Relaxed structures: Fm-3m PtIn2(111) on P63mc AlN(10-10)

6 cells of PtIn2(111) on 7 of AlN(10-10), with [1-21] along [2-423]; the film is strained by +4.9% and −2.9% in the plane and −0.6% along its normal. The learned potential PET-MAD placed the film on the substrate, for up to three pairs of terminations. DFT then relaxed up to 6 Å on each side of the interface, with the rest of the substrate held and the rest of the film rigid, and the same atoms of each slab alone.

The interface (98 Al, 48 In, 98 N and 24 Pt atoms), relaxed in r2SCAN+rVV10:
268
Lattice="-6.2031 4.9718 0 -9.3047 -9.9436 0 0 0 44.8" pbc="T T F"
N -12.408 -6.856 6.644
N -9.306 -6.856 6.644
N -12.408 -1.884 6.644
N -9.306 -1.884 6.644
N -6.205 -1.884 6.644
N -3.103 -1.884 6.644
N -6.205 3.088 6.644
Al -12.409 -5.106 6.84
Al -9.308 -5.106 6.84
Al -6.206 -5.106 6.84
Al -9.308 -0.134 6.84
Al -6.206 -0.134 6.84
Al -3.104 -0.134 6.84
Al -6.206 4.838 6.84
Al -10.856 -7.439 7.41
Al -7.755 -7.439 7.41
Al -10.856 -2.468 7.41
Al -7.755 -2.468 7.41
Al -4.653 -2.468 7.41
Al -7.755 2.504 7.41
Al -4.653 2.504 7.41
N -13.96 -4.367 7.473
N -10.858 -4.367 7.473
N -7.757 -4.367 7.473
N -4.655 -4.367 7.473
N -7.757 0.605 7.473
N -4.655 0.605 7.473
N -1.553 0.605 7.473
N -10.857 -6.879 9.283
N -7.755 -6.879 9.283
Al -13.958 -4.994 9.319
Al -10.857 -4.994 9.319
Al -7.755 -4.994 9.319
N -10.857 -1.907 9.283
N -7.755 -1.907 9.283
N -4.654 -1.907 9.283
Al -10.857 -0.023 9.319
Al -7.755 -0.023 9.319
Al -4.654 -0.023 9.319
Al -1.552 -0.023 9.319
N -7.755 3.065 9.283
N -4.654 3.065 9.283
N -9.306 -9.357 10.17
Al -12.407 -7.454 10.166
Al -9.306 -7.454 10.166
N -12.408 -4.386 10.17
N -9.306 -4.386 10.17
N -6.205 -4.386 10.17
Al -12.407 -2.482 10.166
Al -9.306 -2.482 10.166
Al -6.204 -2.482 10.166
Al -3.103 -2.482 10.166
N -9.306 0.586 10.17
N -6.205 0.586 10.17
N -3.103 0.586 10.17
Al -6.204 2.489 10.166
N -12.406 -6.878 11.964
N -9.305 -6.878 11.964
Al -12.406 -4.98 11.964
Al -9.305 -4.98 11.964
Al -6.203 -4.98 11.964
N -12.406 -1.906 11.964
N -9.305 -1.906 11.964
N -6.203 -1.906 11.964
N -3.102 -1.906 11.964
Al -9.305 -0.008 11.964
Al -6.203 -0.008 11.964
Al -3.102 -0.008 11.964
N -6.203 3.066 11.964
Al -6.203 4.963 11.964
Al -10.856 -7.466 12.859
Al -7.754 -7.466 12.859
N -13.957 -4.392 12.859
N -10.856 -4.392 12.859
N -7.754 -4.392 12.859
N -4.652 -4.392 12.859
Al -10.856 -2.494 12.859
Al -7.754 -2.494 12.859
Al -4.652 -2.494 12.859
N -7.754 0.58 12.859
N -4.652 0.58 12.859
N -1.551 0.58 12.859
Al -7.754 2.477 12.859
Al -4.652 2.477 12.859
N -10.856 -6.878 14.65
N -7.754 -6.878 14.65
Al -13.957 -4.98 14.65
Al -10.855 -4.98 14.65
Al -7.754 -4.98 14.65
N -10.856 -1.906 14.65
N -7.754 -1.906 14.65
N -4.652 -1.906 14.65
Al -10.856 -0.008 14.65
Al -7.754 -0.008 14.65
Al -4.652 -0.008 14.65
Al -1.551 -0.008 14.65
N -7.754 3.066 14.65
N -4.652 3.066 14.65
N -9.305 -9.364 15.545
Al -9.305 -7.466 15.545
N -12.406 -4.392 15.545
N -9.305 -4.392 15.545
N -6.203 -4.392 15.545
Al -12.406 -2.494 15.545
Al -9.305 -2.494 15.545
Al -6.203 -2.494 15.545
Al -3.102 -2.494 15.545
N -9.305 0.58 15.545
N -6.203 0.58 15.545
N -3.102 0.58 15.545
Al -6.203 2.477 15.545
Al -3.102 2.477 15.545
N -12.406 -6.878 17.336
N -9.305 -6.878 17.336
Al -12.406 -4.98 17.336
Al -9.305 -4.98 17.336
Al -6.203 -4.98 17.336
N -12.406 -1.906 17.336
N -9.305 -1.906 17.336
N -6.203 -1.906 17.336
N -3.102 -1.906 17.336
Al -9.305 -0.008 17.336
Al -6.203 -0.008 17.336
Al -3.102 -0.008 17.336
N -6.203 3.066 17.336
Al -6.203 4.963 17.336
Al -10.856 -7.466 18.232
Al -7.754 -7.466 18.232
N -13.957 -4.392 18.232
N -10.856 -4.392 18.232
N -7.754 -4.392 18.232
N -4.652 -4.392 18.232
Al -10.856 -2.494 18.232
Al -7.754 -2.494 18.232
Al -4.652 -2.494 18.232
N -7.754 0.58 18.232
N -4.652 0.58 18.232
N -1.551 0.58 18.232
Al -7.754 2.477 18.232
Al -4.652 2.477 18.232
N -10.845 -6.87 20.016
N -7.731 -6.869 20.037
Al -13.938 -4.978 20.009
Al -10.851 -4.973 20.033
Al -7.747 -4.973 20.038
Al -4.664 -4.98 20.034
N -10.876 -1.906 20.043
N -7.768 -1.906 20.043
N -4.658 -1.908 20.02
Al -7.759 0.002 20.035
Al -4.667 -0.007 20.019
Al -1.557 -0.011 20.003
N -7.751 3.061 20.035
N -4.648 3.069 20.016
N -9.298 -9.357 20.834
Al -9.288 -7.469 20.892
N -12.402 -4.391 20.93
N -9.3 -4.386 20.932
Al -9.336 -2.494 20.922
Al -6.2 -2.494 20.902
Al -3.104 -2.497 20.907
N -9.319 0.582 20.922
N -6.207 0.584 20.926
N -3.112 0.579 20.87
Al -6.186 2.468 20.918
Al -3.097 2.467 20.883
N -6.2 -4.398 20.96
Al -12.411 -2.5 20.982
Al -6.198 4.961 22.595
N -12.367 -6.903 22.673
N -9.272 -6.894 22.697
Al -12.409 -5.018 22.725
Al -9.269 -5.003 22.741
N -3.151 -1.854 22.7
N -6.203 -1.811 22.705
Al -9.33 0.045 22.742
Al -3.106 0.031 22.675
N -6.146 3.076 22.714
Al -6.217 -5.002 22.803
N -9.362 -1.858 22.753
Al -6.219 0.095 22.77
N -12.403 -1.942 22.862
Al -7.768 -2.498 23.366
Al -10.827 -7.615 23.467
N -13.995 -4.449 23.508
Al -4.681 -2.513 23.496
N -1.523 0.524 23.455
N -7.795 0.756 23.522
N -10.841 -4.485 23.576
N -7.75 -4.293 23.565
N -4.673 -4.327 23.586
N -4.628 0.635 23.562
Al -4.57 2.509 23.648
Al -7.752 2.671 23.569
Al -7.818 -7.574 23.695
Al -10.819 -2.632 23.719
In -10.761 -5.712 25.511
In -14.938 -5.135 25.465
In -8.289 0.967 25.633
In -4.165 0.301 25.676
Pt -4.751 -4.316 25.871
In -7.312 -3.303 25.905
In -6.187 -6.528 26.063
Pt -1.861 -1.352 26.138
Pt -8.651 -7.523 26.229
Pt -3.778 2.948 26.196
Pt -10.312 -3.229 26.458
Pt -6.547 -0.761 26.638
In -1.689 1.339 27.2
In -12.72 -4.352 27.334
In -4.317 -2.131 27.314
In -6.108 2.076 27.323
In -9.284 -1.001 27.4
In -8.571 -5.18 27.507
In -5.416 -4.466 29.003
In -8.515 -7.773 29.125
In -13.045 -6.942 29.07
In -2.143 -1.131 29.091
In -10.147 -3.524 29.278
In -6.866 -0.313 29.277
Pt -4.789 -1.947 30.014
Pt -1.742 1.382 30.039
Pt -6.345 2.239 30.038
Pt -7.916 -5.222 30.082
Pt -12.637 -4.418 30.06
Pt -9.489 -1.041 30.07
In -10.485 -6.008 30.956
In -15.137 -5.179 30.956
In -7.384 -2.693 30.956
In -12.036 -1.865 30.956
In -4.282 0.621 30.956
In -8.934 1.45 30.956
In -7.954 -5.256 32.801
In -12.606 -4.427 32.801
In -4.852 -1.941 32.801
In -9.505 -1.113 32.801
In -1.751 1.373 32.801
In -6.403 2.202 32.801
Pt -10.514 -6.047 33.711
Pt -15.166 -5.218 33.711
Pt -7.412 -2.732 33.711
Pt -12.065 -1.904 33.711
Pt -4.311 0.582 33.711
Pt -8.963 1.411 33.711
In -8.418 -7.665 34.611
In -13.07 -6.837 34.611
In -5.316 -4.351 34.611
In -9.968 -3.522 34.611
In -2.214 -1.036 34.611
In -6.867 -0.208 34.611
In -10.539 -6.084 36.459
In -7.438 -2.77 36.459
In -12.09 -1.941 36.459
In -4.336 0.545 36.459
In -8.989 1.374 36.459
In -5.887 4.688 36.459
Pt -8.455 -7.714 37.36
Pt -13.107 -6.885 37.36
Pt -5.353 -4.399 37.36
Pt -10.006 -3.571 37.36
Pt -2.252 -1.085 37.36
Pt -6.904 -0.256 37.36
In -11.019 -8.513 38.177
In -7.918 -5.198 38.177
In -12.57 -4.369 38.177
In -4.816 -1.883 38.177
In -9.468 -1.055 38.177
In -6.367 2.26 38.177

The strained slab of Fm-3m PtIn2(111) alone (48 In and 24 Pt atoms), relaxed in r2SCAN+rVV10:
72
Lattice="-6.2031 4.9718 0 -9.3047 -9.9436 0 0 0 25.6" pbc="T T F"
In -10.517 -6.084 6.472
In -7.415 -2.769 6.472
In -12.068 -1.941 6.472
In -4.314 0.545 6.472
In -8.966 1.374 6.472
In -5.864 4.688 6.472
Pt -8.424 -7.721 7.34
Pt -13.077 -6.892 7.34
Pt -5.323 -4.406 7.34
Pt -9.975 -3.577 7.34
Pt -2.221 -1.092 7.34
Pt -6.873 -0.263 7.34
In -10.991 -8.512 8.21
In -7.889 -5.197 8.21
In -12.542 -4.368 8.21
In -4.788 -1.883 8.21
In -9.44 -1.054 8.21
In -6.338 2.261 8.21
In -8.477 -7.764 10.075
In -5.376 -4.449 10.075
In -10.028 -3.621 10.075
In -2.274 -1.135 10.075
In -6.926 -0.306 10.075
In -3.825 3.008 10.075
Pt -11.033 -8.543 10.96
Pt -7.931 -5.228 10.96
Pt -12.584 -4.4 10.96
Pt -4.83 -1.914 10.96
Pt -9.482 -1.085 10.96
Pt -6.381 2.229 10.96
In -10.481 -6.013 11.87
In -15.134 -5.184 11.87
In -7.38 -2.698 11.87
In -12.032 -1.87 11.87
In -4.278 0.616 11.87
In -8.93 1.445 11.87
In -7.95 -5.261 13.715
In -12.602 -4.432 13.715
In -4.848 -1.946 13.715
In -9.501 -1.118 13.715
In -1.747 1.368 13.715
In -6.399 2.197 13.715
Pt -10.51 -6.052 14.625
Pt -15.162 -5.223 14.625
Pt -7.408 -2.737 14.625
Pt -12.061 -1.909 14.625
Pt -4.307 0.577 14.625
Pt -8.959 1.406 14.625
In -8.414 -7.671 15.526
In -13.066 -6.842 15.526
In -5.312 -4.356 15.526
In -9.965 -3.527 15.526
In -2.211 -1.042 15.526
In -6.863 -0.213 15.526
In -10.536 -6.089 17.373
In -7.434 -2.775 17.373
In -12.086 -1.946 17.373
In -4.332 0.54 17.373
In -8.985 1.369 17.373
In -5.883 4.683 17.373
Pt -8.451 -7.719 18.274
Pt -13.103 -6.89 18.274
Pt -5.349 -4.404 18.274
Pt -10.002 -3.576 18.274
Pt -2.248 -1.09 18.274
Pt -6.9 -0.261 18.274
In -11.015 -8.518 19.091
In -7.914 -5.203 19.091
In -12.566 -4.374 19.091
In -4.812 -1.889 19.091
In -9.465 -1.06 19.091
In -6.363 2.255 19.091
